Relaxed structures: amorphous SiO2/HfO2 with an oxide layer of 75% Ag and 25% Ba

Each slab has the added oxide between SiO2 below and HfO2 above. Learned potentials melted, quenched and relaxed it. DFT then relaxed only its middle, for up to 12 steps.

A slab (Ag6Ba2Hf24O101Si24), relaxed in r2SCAN:
157
Lattice="10.5 0 0 0 10.5 0 0 0 29" pbc="T T F"
O 7.592 0.254 5.415
O 5.003 0.852 5.405
O 8.409 8.034 5.42
O 10.147 10.115 5.641
O 2.281 0.068 5.691
O 7.334 5.437 5.792
O 4.732 4.597 5.855
Si 8.635 9.6 5.943
O 6.743 2.852 5.961
Si 6.46 1.243 6.075
O 2.041 4.934 6.129
Si 3.574 0.929 6.204
O 3.147 2.494 6.158
O 9.927 5.965 6.225
Si 8.407 6.592 6.251
Si 6.264 4.363 6.41
Si 3.355 4.049 6.543
Si 0.918 10.482 6.59
Si 0.693 5.272 6.996
O 0.814 1.424 7.312
O 8.428 9.501 7.552
O 3.861 0.274 7.679
O 6.341 0.931 7.668
O 0.218 3.897 7.661
O 7.872 6.981 7.743
O 0.94 9.397 7.793
O 5.873 8.886 7.859
O 6.105 4.55 8.042
O 3.555 4.084 8.169
O 1.153 6.205 8.224
Si 7.405 8.448 8.247
Si 5.293 10.36 8.32
Si 0.314 2.493 8.402
O 9.287 2.164 8.795
Si 4.897 4.13 9.083
Si 0.599 9.471 9.384
O 1.198 2.605 9.764
O 5.324 2.746 9.815
Si 1.155 6.641 9.765
O 9.772 10.319 9.769
O 5.265 0.111 9.89
O 0.284 7.985 9.886
O 7.501 8.484 9.885
Si 9.057 1.229 10.102
O 1.912 10.066 10.124
O 2.673 6.909 10.248
O 4.647 5.134 10.294
O 7.507 1.256 10.463
O 5.134 7.67 10.476
Si 5.916 1.452 10.551
O 0.464 5.57 10.725
Si 4.089 6.525 10.902
Si 6.553 8.057 11.139
O 9.861 1.786 11.409
Si 0.879 2.394 11.361
Si 2.133 10.305 11.725
O 1.999 1.409 11.968
O 7.147 6.792 11.964
O 5.469 1.321 12.101
O 6.256 9.254 12.212
O 3.644 9.863 12.159
O 0.88 3.673 12.322
Si 0.222 5.169 12.279
O 9.117 5.136 12.474
O 4.025 6.366 12.504
O 1.051 9.48 12.552
Si 5.114 10.327 12.683
Si 7.766 5.769 13.079
Ag 3.953 4.387 13.328
Ag 9.722 10.088 13.3
O 0.891 6.008 13.45
O 6.84 4.497 13.492
Ag 2.369 7.842 13.493
Ag 4.956 7.259 14.232
O 5.066 10.447 14.288
O 8.06 0.017 14.435
O 8.025 6.639 14.452
O 3.315 2.917 14.62
Ag 10.036 7.697 14.653
Hf 7.053 3.449 15.221
Hf 3.836 1.305 15.498
O 2.201 0.129 15.631
O 8.805 3.014 15.734
Ba 1.813 5.157 15.701
O 1.519 7.956 15.654
Ag 9.877 0.785 15.791
O 5.97 1.867 15.793
Hf 6.777 10.172 15.799
O 5.846 8.172 15.934
O 6.457 5.027 16.32
Hf 7.558 6.91 16.459
Si 1.757 9.312 16.499
O 4.867 10.413 16.872
O 8.027 8.834 16.977
O 9.287 6.219 17.147
O 3.756 2.354 17.344
O 3.912 6.211 17.446
O 0.396 9.74 17.35
O 7.496 0.714 17.598
O 2.825 9.012 17.701
Hf 4.796 8.472 17.863
Hf 5.61 1.367 18.126
Hf 5.505 5.074 18.148
O 6.453 6.812 18.242
Ba 9.155 2.667 18.347
O 6.315 3.245 18.398
O 1.28 5.123 18.361
Hf 10.104 6.259 18.93
Hf 7.993 9.575 18.933
O 6.012 9.677 18.957
O 1.467 1.155 19.095
Hf 2.841 2.51 19.137
Hf 2.728 6.334 19.156
O 1.206 7.656 19.339
Hf 0.81 9.758 19.338
O 9.482 0.354 19.523
O 3.889 4.476 19.506
O 4.226 1.216 19.617
O 4.106 7.752 19.627
O 9.248 8.082 19.554
O 9.344 4.655 19.678
O 2.686 2.671 21.252
O 7.935 2.675 21.263
O 2.683 6.175 21.256
O 7.931 6.177 21.269
O 2.682 9.666 21.252
O 7.929 9.67 21.265
O 5.213 6.171 21.45
O 5.215 2.671 21.453
O 10.462 2.673 21.457
O 10.46 6.172 21.457
O 5.211 9.668 21.458
O 10.458 9.668 21.461
Hf 4.101 0.919 21.735
Hf 9.35 0.92 21.747
Hf 4.099 4.42 21.735
Hf 9.347 4.421 21.749
Hf 4.096 7.919 21.738
Hf 9.344 7.92 21.751
Hf 1.44 2.669 22.84
Hf 6.685 2.669 22.846
Hf 1.434 6.169 22.843
Hf 6.679 6.17 22.85
Hf 1.438 9.666 22.842
Hf 6.683 9.668 22.85
O 2.733 0.917 23.206
O 7.98 0.922 23.218
O 2.733 4.416 23.209
O 7.979 4.417 23.224
O 2.733 7.922 23.216
O 7.979 7.924 23.229
O 0.293 0.92 23.269
O 5.538 0.921 23.269
O 0.292 4.423 23.271
O 5.536 4.422 23.266
O 0.29 7.917 23.273
O 5.536 7.917 23.269

A slab (Ag6Ba2Hf24O101Si24), relaxed in r2SCAN:
157
Lattice="10.5 0 0 0 10.5 0 0 0 29" pbc="T T F"
O 1.678 7.81 5.3
O 2.26 10.498 5.533
O 1.025 2.388 5.743
O 1.518 5.007 5.798
O 9.948 6.637 5.765
O 4.038 8.484 5.952
O 7.526 5.428 6.071
Si 1.042 6.544 6.082
Si 2.509 8.99 6.058
Si 2.102 1.363 6.408
O 3.497 2.172 6.398
O 5.216 6.1 6.433
O 5.747 3.474 6.473
Si 0.705 3.779 6.518
O 9.637 4.157 6.491
O 5.687 0.768 6.558
Si 9.001 5.64 6.62
Si 6.244 4.941 6.919
Si 4.978 2.168 7.013
Si 4.938 7.596 6.961
O 6.199 8.6 7.233
O 2.074 9.091 7.611
O 1.365 6.654 7.681
Si 6.011 10.142 7.699
O 1.629 1.094 7.957
O 0.963 3.523 8.12
O 8.922 6.267 8.112
O 4.189 7.248 8.329
O 7.383 0.137 8.367
O 9.574 1.588 8.416
O 6.573 4.87 8.526
Si 1.471 7.997 8.606
O 4.911 2.234 8.656
O 4.709 10.22 8.725
Si 0.591 2.062 8.76
O 10.448 8.305 9.033
Si 8.236 1.189 9.235
O 7.32 2.497 9.438
Si 9.502 7.02 9.4
Si 4.414 1.033 9.634
Si 7.088 4.036 9.836
Si 3.969 7.394 9.917
O 2.382 7.891 9.957
O 2.846 1.213 10.056
O 0.595 2.264 10.347
O 8.226 7.465 10.284
O 8.531 4.444 10.441
O 10.456 6.068 10.352
O 4.964 8.453 10.545
O 8.572 0.571 10.697
O 4.099 6.103 10.828
O 3.517 3.722 10.964
O 6.066 4.306 11.047
O 4.817 1.457 11.22
Si 3.298 2.18 11.314
Si 9.655 5.091 11.4
Si 4.595 4.762 11.595
O 6.508 9.944 11.778
Si 8.158 7.483 11.919
Si 0.559 2.407 11.961
Ag 1.441 8.25 11.96
Si 5.556 8.669 12.047
Si 8.056 10.35 12.046
O 0.029 3.976 12.173
O 8.826 8.915 12.341
O 6.612 7.436 12.406
O 2.171 2.223 12.469
O 8.915 6.13 12.451
O 10.308 1.281 12.736
O 4.344 8.734 13.069
O 4.619 4.834 13.188
O 7.937 0.701 13.428
Ag 1.173 0.114 13.89
O 0.862 7.745 13.857
Ag 4.158 0.041 14.281
Ba 3.481 6.894 14.706
Ba 6.449 3.723 14.766
Si 7.776 0.031 14.897
O 6.48 9.521 14.998
Ag 2.837 2.333 15.282
O 8.946 9.475 15.351
O 4.893 1.847 15.559
Hf 0.346 8.266 15.605
O 2.026 9.54 15.616
O 7.472 1.273 15.918
O 0.995 1.623 15.999
O 5.993 6.669 16.066
O 9.095 6.931 16.12
Hf 7.396 8.058 16.22
O 1.441 6.788 16.37
Ag 9.498 1.766 16.861
Hf 5.686 0.768 17.069
Hf 1.804 0.385 17.265
O 7.332 4.556 17.54
O 3.778 5.45 17.465
O 0.31 9.567 17.533
O 6.89 9.609 17.53
O 0.234 4.494 17.648
O 3.869 10.34 17.653
Hf 9.118 5.723 17.837
Hf 5.62 5.905 18.048
Hf 1.904 5.901 18.102
O 7.582 7.169 18.223
O 5.993 2.113 18.419
O 1.634 1.96 18.66
O 10.414 6.91 18.758
O 9.027 2.295 19.041
O 2.35 7.649 18.965
O 5.221 7.616 19.008
Ag 3.769 2.692 19.237
Hf 0.324 3.265 19.3
Hf 7.338 3.381 19.293
Hf 0.361 8.726 19.334
Hf 3.778 9.038 19.312
Hf 7.11 8.797 19.354
O 5.754 4.763 19.714
O 8.923 4.789 19.74
O 8.98 9.528 19.743
O 1.805 4.709 19.778
O 1.98 10.006 19.757
O 5.543 10.032 19.836
O 0.25 3.498 21.442
O 3.748 3.496 21.439
O 7.25 3.496 21.44
O 3.749 8.746 21.428
O 7.247 8.748 21.428
O 0.25 8.751 21.426
O 0.249 0.777 21.624
O 3.748 0.772 21.622
O 7.249 0.773 21.626
O 0.25 6.023 21.622
O 3.749 6.02 21.633
O 7.25 6.021 21.632
Hf 1.998 4.906 21.923
Hf 5.499 4.906 21.924
Hf 9 4.905 21.924
Hf 1.998 10.158 21.91
Hf 5.498 10.156 21.908
Hf 8.999 10.159 21.909
Hf 0.249 2.239 23.022
Hf 3.749 2.238 23.018
Hf 7.249 2.238 23.02
Hf 0.25 7.493 23.009
Hf 3.749 7.494 23.015
Hf 7.25 7.495 23.014
O 1.999 1.089 23.441
O 5.497 1.09 23.439
O 8.999 1.089 23.442
O 2 3.532 23.395
O 5.498 3.531 23.393
O 8.998 3.531 23.396
O 1.994 6.344 23.444
O 5.5 6.345 23.447
O 9.003 6.346 23.444
O 1.998 8.784 23.381
O 5.497 8.785 23.382
O 8.996 8.784 23.378

A slab (Ag6Ba2Hf24O101Si24), relaxed in r2SCAN:
157
Lattice="10.5 0 0 0 10.5 0 0 0 29" pbc="T T F"
O 5.72 2.302 5.315
O 0.426 2.668 5.25
O 3.056 2.138 5.372
O 8.345 2.953 5.403
O 6.562 4.777 5.881
Si 6.883 3.196 6.011
Si 9.728 3.36 6.111
Si 4.426 1.811 6.163
Si 1.737 2.535 6.206
O 10.031 4.957 6.236
O 4.343 6.039 6.205
O 3.531 8.483 6.284
O 1.696 6.511 6.384
O 4.562 0.267 6.54
Si 3.181 6.99 6.785
Si 5.746 5.693 6.93
O 1.871 3.975 6.975
Si 0.891 5.282 7.076
O 1.403 1.349 7.282
O 6.633 6.939 7.418
Si 4.098 9.515 7.406
O 4.299 2.592 7.586
O 6.863 2.815 7.605
O 9.836 2.84 7.665
O 9.449 0.381 8.14
Si 0.095 1.511 8.238
O 5.412 4.876 8.291
O 5.341 8.984 8.295
Si 5.512 3.273 8.405
O 3.284 7.019 8.42
O 7.892 8.933 8.467
O 0.522 5.616 8.614
Si 6.588 8.017 8.622
O 2.936 9.624 8.558
Si 8.684 10.06 9.277
Si 2.575 8.199 9.358
O 1.023 7.803 9.625
O 0.667 1.808 9.695
O 5.439 2.988 10.024
Si 0.337 6.349 10.018
O 6.724 7.361 10.08
O 7.691 0.441 10.211
O 9.878 9.647 10.301
O 9.253 6.367 10.477
Ag 4.737 0.831 10.833
O 3.134 8.428 10.873
O 6.798 5.014 10.995
O 1.341 5.577 11.029
Si 1.366 1.667 11.122
Si 7.664 6.431 11.079
O 2.455 0.43 11.192
Si 5.459 4.144 11.278
O 3.971 4.82 11.261
O 2.05 3.028 11.559
Si 7.413 0.285 11.826
Si 10.148 10.066 11.835
Si 2.418 4.645 11.853
Si 2.48 9.448 11.974
O 0.178 1.104 12.095
O 6.051 10.019 12.059
O 0.863 9.102 12.339
O 7.533 1.774 12.453
O 8.696 9.973 12.527
O 7.656 6.955 12.565
O 5.6 3.42 12.731
O 2.22 4.87 13.387
Ag 5.432 8.371 13.401
O 3.203 9.418 13.356
Si 6.617 2.485 13.609
Ag 8.485 7.964 14.161
O 5.869 1.362 14.474
O 7.611 3.261 14.632
Ag 3.933 0.693 14.88
Ba 1.333 3.186 15.015
O 4.191 7.364 15.017
Ba 1.548 8.255 15.044
Ag 7.389 10.405 14.952
O 9.277 9.345 15.604
O 2.119 0.327 15.948
O 5.622 5.245 15.898
Si 4.205 6.022 15.878
Si 8.508 3.146 15.984
O 9.519 4.424 15.975
O 2.784 5.238 15.988
Ag 6.358 7.913 15.953
O 9.341 1.748 16.119
Hf 9.263 10.332 17.337
O 7.627 3.507 17.404
O 4.231 6.448 17.556
O 0.744 6.489 17.573
O 7.513 8.953 17.643
O 7.538 0.928 17.733
O 4.38 1.122 17.716
O 0.889 3.852 17.733
O 7.835 6.157 17.704
O 4.262 9.092 17.676
O 0.719 9.402 17.698
Hf 2.641 10.396 17.78
O 4.221 3.938 17.896
Hf 6.045 5.096 17.915
Hf 9.657 5.228 17.899
Hf 2.481 5.174 18.06
Hf 5.924 10.383 18.208
O 9.679 1.382 18.922
O 2.296 1.435 19.049
Hf 7.754 2.375 19.187
Hf 4.233 2.5 19.222
Hf 7.792 7.666 19.218
Hf 4.214 7.758 19.229
Hf 0.691 7.932 19.165
Hf 0.69 2.603 19.29
O 5.956 6.591 19.356
O 2.478 6.663 19.432
O 9.57 6.643 19.454
O 9.387 9.148 19.549
O 5.989 1.331 19.642
O 6.144 3.833 19.592
O 9.42 3.906 19.574
O 2.505 9.176 19.637
O 2.487 3.89 19.747
O 5.943 9.093 19.736
O 0.73 2.749 21.335
O 4.232 2.749 21.332
O 7.74 2.747 21.336
O 0.73 8 21.325
O 4.231 8.001 21.325
O 7.735 7.996 21.327
O 0.73 0.027 21.519
O 4.234 0.027 21.521
O 7.733 0.024 21.517
O 0.728 5.274 21.527
O 4.23 5.273 21.529
O 7.733 5.273 21.528
Hf 2.478 4.16 21.818
Hf 5.981 4.161 21.819
Hf 9.48 4.156 21.822
Hf 2.48 9.413 21.805
Hf 5.982 9.41 21.809
Hf 9.481 9.406 21.805
Hf 0.73 1.492 22.915
Hf 4.233 1.496 22.914
Hf 7.734 1.489 22.914
Hf 0.729 6.748 22.911
Hf 4.228 6.749 22.912
Hf 7.731 6.746 22.914
O 2.481 0.345 23.334
O 5.985 0.345 23.337
O 9.479 0.34 23.335
O 2.482 2.786 23.289
O 5.98 2.787 23.289
O 9.482 2.784 23.297
O 2.478 5.599 23.342
O 5.98 5.601 23.341
O 9.478 5.597 23.345
O 2.477 8.04 23.277
O 5.977 8.041 23.284
O 9.481 8.039 23.283

A slab (Ag6Ba2Hf24O101Si24), relaxed in r2SCAN:
157
Lattice="10.5 0 0 0 10.5 0 0 0 29" pbc="T T F"
O 8.34 2.939 5.26
O 9.342 5.638 5.499
O 2.795 9.296 5.69
O 4.373 0.968 5.848
O 0.24 7.899 5.823
O 0.444 3.66 5.858
Si 9.357 4.074 5.946
O 2.63 5.498 5.964
O 7.881 7.636 6.22
O 5.598 9.187 6.27
O 5.832 3.13 6.388
Si 9.432 7.019 6.367
Si 4.148 9.952 6.395
O 2.979 3.093 6.464
Si 1.805 4.212 6.589
O 5.072 6.774 6.557
Si 1.552 8.604 6.562
Si 4.413 2.364 6.696
Si 7.42 2.819 6.668
Si 6.339 7.835 6.834
Si 3.541 6.37 7.012
O 8.438 3.956 7.344
O 2.469 7.542 7.427
O 0.802 9.751 7.426
O 7.462 1.465 7.601
O 9.897 6.681 7.907
O 1.189 4.68 8.046
O 3.784 10.035 7.988
O 4.423 2.023 8.284
O 3.766 5.393 8.287
O 6.7 7.83 8.412
Si 0.62 0.262 8.665
O 9.77 1.144 8.652
O 1.883 1.278 8.666
Si 3.447 0.871 8.849
Si 0.252 5.694 8.907
Si 8.202 1.289 9.056
O 8.01 2.79 9.798
O 7.006 5.538 9.779
Si 3.304 6.027 9.806
O 1.615 6.295 9.806
Si 6.263 7.023 9.759
O 9.688 4.984 9.874
O 4.62 7.027 9.889
O 7.579 0.133 9.982
O 0.731 9.981 10.1
O 3.695 0.287 10.267
Si 8.163 4.408 10.256
O 6.804 8.071 10.873
O 9.192 8.916 11.115
Si 7.677 9.42 11.117
O 3.411 5.403 11.362
Si 0.113 9.605 11.577
Si 3.812 0.319 11.845
O 8.159 4.31 11.835
O 4.604 1.723 12.034
O 4.564 9.498 12.292
O 2.361 0.411 12.531
O 10.234 0.447 12.496
O 0.78 8.423 12.46
O 7.187 9.939 12.551
Si 4.432 5.466 12.701
O 5.534 6.622 12.654
O 5.111 4.013 12.845
Ba 7.717 2.012 12.921
Ba 0.955 5.8 12.963
Si 4.36 2.634 13.371
Ag 7.715 5.622 13.426
Hf 5.799 8.476 13.458
Hf 1.143 1.587 13.649
O 2.774 2.822 13.652
Ag 2.404 8.754 13.889
O 10.349 3.164 13.959
O 3.552 5.711 14.073
Ag 9.349 9.3 14.266
O 5.312 1.796 14.37
O 7.448 8.198 14.63
O 4.401 8.575 14.836
O 1.092 0.604 15.298
O 7.812 2.935 15.485
O 8.297 5.604 15.468
O 4.674 3.885 15.588
Hf 9.525 4.038 15.594
Si 4.279 5.405 15.614
O 0.611 5.606 15.578
O 5.538 6.418 15.903
Hf 6.013 2.434 16.146
O 6.408 0.501 16.393
Hf 7.59 7.231 16.436
O 1.714 8.077 16.371
Si 0.777 6.776 16.719
O 3.241 5.918 16.752
Hf 4.008 7.965 16.764
O 9.694 7.109 17.074
Hf 1.681 10.445 17.091
O 8.297 9.202 17.219
O 10.065 3.292 17.318
O 5.956 8.518 17.316
O 3.512 9.839 17.259
Si 6.824 9.902 17.448
O 5.218 2.736 17.966
O 0.238 9.82 18.142
O 1.947 1.632 18.247
O 7.681 6.208 18.243
O 1.049 6.296 18.323
O 3.846 7.397 18.838
O 7.111 0.001 18.933
Hf 0.296 2.823 19.045
Ag 6.15 5.105 18.993
Hf 9.472 6.273 19.022
Hf 3.6 2.587 19.156
Hf 9.086 9.86 19.175
O 1.95 3.959 19.273
Hf 2.794 5.854 19.38
Ag 4.449 9.419 19.429
Ag 6.97 2.3 19.574
O 9.768 1.184 19.791
O 4.308 4.524 19.816
O 9.798 4.458 19.817
O 4.425 1.05 19.934
O 9.58 8.034 19.87
O 3.111 2.757 21.481
O 8.363 2.756 21.471
O 3.112 6.256 21.482
O 8.364 6.256 21.471
O 3.111 9.758 21.482
O 8.362 9.758 21.471
O 0.39 2.753 21.671
O 5.637 2.752 21.676
O 0.39 6.254 21.669
O 5.637 6.251 21.674
O 0.389 9.752 21.672
O 5.637 9.752 21.676
Hf 4.524 1.003 21.968
Hf 9.776 1.003 21.956
Hf 4.524 4.502 21.968
Hf 9.776 4.503 21.956
Hf 4.525 8.002 21.966
Hf 9.777 8.002 21.956
Hf 1.859 2.752 23.064
Hf 7.113 2.751 23.058
Hf 1.858 6.252 23.063
Hf 7.113 6.251 23.057
Hf 1.859 9.751 23.064
Hf 7.113 9.751 23.058
O 3.153 1.005 23.44
O 8.406 1.005 23.428
O 3.153 4.502 23.439
O 8.406 4.504 23.426
O 3.154 8.005 23.438
O 8.405 8.004 23.425
O 0.712 1.002 23.484
O 5.966 1.001 23.489
O 0.712 4.503 23.485
O 5.966 4.502 23.489
O 0.712 8.001 23.486
O 5.966 8.001 23.489

A slab (Ag6Ba2Hf24O101Si24), relaxed in r2SCAN:
157
Lattice="10.5 0 0 0 10.5 0 0 0 29" pbc="T T F"
O 9.453 3.037 5.446
O 6.88 1.986 5.456
O 0.9 5.006 5.55
O 8.8 5.603 5.67
O 7.811 8.13 5.691
O 8.746 0.333 5.829
O 3.539 5.602 5.847
O 6.226 5.941 5.949
Si 8.409 1.913 6.032
O 4.389 0.881 6.109
Si 9.922 4.499 6.066
O 1.839 7.519 6.06
O 4.967 3.49 6.155
Si 2.026 5.938 6.313
Si 7.684 6.596 6.293
Si 5.539 1.998 6.379
O 10.185 8.838 6.379
Si 8.664 9.329 6.439
O 2.057 10.131 6.361
Si 4.941 5.082 6.466
Si 1.22 8.806 6.803
Si 3.386 0.126 7.15
O 8.416 2.32 7.603
O 10.035 4.465 7.695
O 3.985 9.291 7.836
O 5.978 1.661 7.925
O 1.813 5.718 7.914
O 7.998 6.759 7.907
O 8.048 9.364 7.96
O 4.933 5.23 8.069
O 3.024 1.074 8.393
O 1.264 8.725 8.424
O 1.68 3.224 8.492
Si 0.859 4.606 8.609
O 5.887 7.891 8.618
Si 7.259 2.281 8.719
Si 7.469 8.053 8.759
Si 4.512 8.521 9.137
O 6.792 3.768 9.225
Si 2.848 2.398 9.265
O 4.216 3.212 9.44
Si 5.309 4.383 9.355
O 3.582 7.324 9.717
Si 0.872 9.035 9.943
O 7.84 1.574 10.018
O 9.862 9.595 10.08
O 0.412 4.79 10.155
O 7.722 8.218 10.345
O 4.852 9.525 10.337
O 5.17 5.364 10.633
O 1.763 10.157 10.646
O 2.591 2.021 10.838
O 0.954 7.709 10.856
Si 3.878 6.359 11.013
Si 8.751 9.187 11.177
O 2.646 5.325 11.271
O 5.776 1.073 11.508
Si 7.378 1.36 11.565
Si 1.118 4.916 11.619
Si 2.33 0.678 11.742
Si 5.083 10.122 11.824
O 8.205 10.492 11.912
O 4.322 7.107 12.312
O 9.288 8.134 12.292
O 3.62 0.001 12.413
Si 0.315 7.555 12.358
Ag 4.185 3.212 12.506
O 1.183 3.606 12.531
O 0.27 5.949 12.534
O 7.534 2.538 12.626
Ba 6.731 6.565 12.929
O 5.961 9.306 12.861
O 1.487 1.117 13.038
O 1.1 8.326 13.481
Si 1.11 2.556 13.772
O 5.562 4.275 13.967
Ag 3.166 7.917 14.058
O 10.093 2.319 14.229
Hf 6.586 2.621 14.425
O 5.236 1.242 14.611
O 7.401 8.099 14.812
O 7.756 0.863 14.912
Hf 6.361 9.794 14.93
O 2.07 2.887 15.01
Ag 3.68 4.91 15.031
Ag 0.163 9.318 15.043
O 4.494 9.105 15.343
Hf 9.259 1.711 15.848
O 7.992 3.47 15.788
Ba 3.107 0.558 15.979
Ag 5.015 7.24 16.048
Ag 8.869 7.329 16.009
O 10.048 0.038 16.626
O 2.176 5.546 16.645
O 5.385 5.452 17.031
O 6.544 9.908 16.965
O 0.038 2.772 17.131
O 6.057 2.728 17.32
O 1.584 9.15 17.332
Hf 1.75 3.797 17.419
Hf 7.129 4.412 17.399
O 10.287 6.467 17.386
Hf 1.757 7.255 17.782
O 3.237 2.579 17.914
O 7.424 6.361 18.163
O 3.501 7.057 18.609
Hf 10.484 9.865 18.558
O 8.714 0.917 18.664
O 8.796 8.635 18.741
Hf 7.128 9.901 18.741
O 8.665 4.25 18.761
Hf 4.956 2.622 18.9
Hf 5.323 6.449 18.866
Hf 9.803 2.607 19.028
Hf 9.218 6.589 18.997
O 0.942 4.215 19.198
O 0.754 1.04 19.372
O 5.953 0.974 19.428
O 5.842 4.444 19.38
O 0.657 7.9 19.395
O 6.131 8.201 19.434
O 10.03 2.756 21.042
O 4.781 6.261 21.049
O 10.029 6.259 21.042
O 4.782 9.763 21.05
O 10.031 9.761 21.046
O 4.781 2.761 21.05
O 2.061 2.762 21.238
O 7.31 2.763 21.244
O 2.06 6.261 21.242
O 7.31 6.264 21.249
O 2.062 9.76 21.241
O 7.311 9.765 21.244
Hf 0.946 1.01 21.523
Hf 6.195 1.014 21.533
Hf 0.948 4.509 21.524
Hf 6.198 4.513 21.534
Hf 0.948 8.011 21.526
Hf 6.199 8.015 21.532
Hf 3.532 2.76 22.633
Hf 8.786 2.761 22.631
Hf 3.534 6.26 22.634
Hf 8.788 6.261 22.634
Hf 3.534 9.76 22.633
Hf 8.785 9.763 22.633
O 2.389 1.013 23.049
O 4.831 1.011 23.01
O 10.083 1.012 23.002
O 4.832 4.512 23.009
O 10.084 4.509 22.999
O 4.832 8.01 23.006
O 10.084 8.006 23.002
O 7.64 1.014 23.058
O 2.389 4.51 23.055
O 7.642 4.512 23.06
O 2.389 8.011 23.056
O 7.642 8.017 23.059

A slab (Ag6Ba2Hf24O101Si24), relaxed in r2SCAN:
157
Lattice="10.5 0 0 0 10.5 0 0 0 29" pbc="T T F"
O 8.882 0.385 5.082
O 0.942 1.291 5.175
O 3.593 0.827 5.309
O 0.524 9.231 5.304
O 6.196 0.616 5.394
O 0.556 6.672 5.536
Si 10.387 0.167 5.662
O 2.601 3.229 5.817
Si 7.65 1.052 5.928
Si 2.325 1.642 5.918
O 7.774 2.646 5.875
O 9.667 4.363 6.033
O 2.803 8.039 6.041
O 5.389 7.23 6.224
Si 1.197 8.036 6.157
Si 4.857 0.524 6.293
O 7.023 5.058 6.298
O 4.294 5.002 6.629
Si 0.125 5.529 6.603
Si 8.195 3.984 6.654
Si 5.708 5.776 6.885
Si 4.173 8.086 6.901
Si 2.924 4.26 7.032
O 4.696 9.592 6.994
O 10.269 0.291 7.272
O 1.544 5.079 7.263
O 7.701 0.554 7.48
O 2.305 1.253 7.521
O 4.858 1.587 7.55
O 9.619 6.216 7.696
O 0.794 8.129 7.754
O 8.791 8.791 8.176
Si 8.999 10.402 8.182
O 8.339 3.732 8.251
Si 3.509 1.893 8.428
O 3.242 3.494 8.437
O 3.883 7.493 8.395
Si 9.894 7.629 8.433
O 5.988 5.991 8.473
Ag 10.093 3.518 9.36
O 9.237 0.344 9.715
Ag 7.181 2.708 9.822
O 3.744 1.383 9.918
Si 3.452 7.382 9.948
O 2.273 6.135 9.98
O 9.826 7.445 10.022
Si 6.046 5.898 10.072
O 5.306 4.497 10.553
O 7.649 5.944 10.602
O 4.933 6.96 10.637
O 2.849 8.684 10.557
O 1.259 3.602 10.855
Si 1.593 5.224 11.128
Si 9.13 6.513 11.136
Si 8.879 0.715 11.264
O 7.421 1.297 11.472
Si 3.594 1.451 11.519
O 0.012 5.632 11.557
O 9.987 1.844 11.712
O 2.019 1.304 11.869
Si 4.401 4.445 11.942
Si 0.925 2.469 12.073
O 4.169 2.848 12.141
Ag 1.49 8.604 12.132
O 2.893 5.12 12.159
O 4.358 0.273 12.275
O 9.075 9.971 12.336
O 8.698 7.345 12.448
O 5.388 5.179 12.998
Si 9.241 8.642 13.293
O 1.017 3.075 13.551
O 5.337 8.913 13.58
O 7.487 3.534 13.687
Si 4.105 9.983 13.681
O 0.226 8.444 13.85
Ba 6.942 1.069 14.05
O 2.668 9.421 14.081
Si 6.365 4.558 14.172
Ag 9.562 3.559 14.427
O 8.215 8.78 14.577
O 4.502 0.57 14.845
Hf 6.321 7.821 14.85
O 7.145 5.843 14.875
O 5.284 3.821 15.133
Ag 2.233 2.3 15.167
Ag 0.894 10.372 15.217
Ba 2.03 7.264 15.41
O 4.641 7.085 15.538
O 6.426 9.539 16.198
O 9.599 10.487 16.672
Hf 4.802 0.119 16.82
O 9.334 3.958 16.782
O 9.516 7.223 16.795
Hf 8.369 8.957 16.871
O 6.136 1.671 16.96
O 3.443 1.905 16.979
Hf 5.075 3.258 17.018
Hf 8.211 5.555 16.971
O 6.957 7.318 16.954
O 3.425 9.076 17.057
O 3.488 5.27 17.223
Hf 5.128 6.452 17.327
O 6.362 4.817 17.452
O 0.837 1.935 17.887
O 0.766 5.423 18.12
O 0.825 8.907 18.079
Hf 10.356 0.267 18.622
Hf 10.283 3.544 18.57
Hf 10.442 7.183 18.732
O 4.371 0.221 18.872
Hf 2.768 1.917 18.95
O 8.733 5.638 18.93
O 4.428 7.285 18.939
Hf 2.794 8.975 18.941
O 8.754 9.001 18.853
O 4.325 3.549 18.955
O 9.041 1.925 19.125
Hf 2.656 5.31 19.052
O 1.802 0.215 19.47
O 1.743 3.584 19.513
O 1.898 7.172 19.484
O 6.318 1.962 20.227
O 6.281 5.472 20.241
O 6.319 8.967 20.221
O 9.746 3.847 20.633
O 9.774 0.068 20.663
O 9.751 7.257 20.661
Hf 5.347 0.22 20.767
O 3.824 1.913 20.801
Hf 5.355 3.698 20.784
O 3.825 5.44 20.787
Hf 5.371 7.236 20.821
O 3.847 8.972 20.799
Hf 8.248 1.963 21.045
Hf 8.247 5.467 21.044
Hf 8.248 8.964 21.048
O 7.358 0.214 21.67
O 1.333 1.954 21.701
O 7.359 3.715 21.663
O 1.332 5.46 21.704
O 7.357 7.214 21.671
O 1.332 8.958 21.712
Hf 0.27 0.212 22.417
Hf 0.271 3.713 22.404
Hf 0.27 7.213 22.413
O 4.41 0.21 22.59
Hf 3.083 1.959 22.637
O 4.412 3.714 22.589
Hf 3.084 5.461 22.639
O 4.414 7.213 22.601
Hf 3.085 8.958 22.643
O 9.555 1.962 22.764
O 9.553 5.456 22.76
O 9.553 8.958 22.77
O 2.044 0.213 23.486
O 2.045 3.707 23.477
O 2.043 7.207 23.484
